Relaxed structures from a DFT study of gaseous PtBr2(CO); name: dibromo(carbonyl)platinum

They can include metastable forms and fragments. An ion may have rearranged or come apart. Learned potentials proposed many of the starting structures.

The neutral form of PtBr2(CO) (2 Br, 1 C, 1 O and 1 Pt atoms, singlet), relaxed in ωB97X-D3(BJ):
5
pbc="F F F"
Pt 0.772 0.272 -0.101
Br 0.421 1.375 -2.179
Br 1.667 -0.64 1.904
C -0.902 -0.317 0.119
O -1.959 -0.69 0.258

The cation of PtBr2(CO) (2 Br, 1 C, 1 O and 1 Pt atoms, charge +1, doublet), relaxed in ωB97X-D3(BJ):
5
pbc="F F F"
Pt 0.796 0.342 -0.082
Br 0.377 1.411 -2.09
Br 1.612 -0.557 1.887
C -0.882 -0.377 0.09
O -1.904 -0.817 0.195

The anion of PtBr2(CO) (2 Br, 1 C, 1 O and 1 Pt atoms, charge -1, doublet), relaxed in ωB97X-D3(BJ):
5
pbc="F F F"
Pt 0.43 -0.159 0.382
Br 0.645 1.602 -1.434
Br 2.63 -0.151 1.449
C -1.308 -0.536 -0.053
O -2.397 -0.755 -0.344
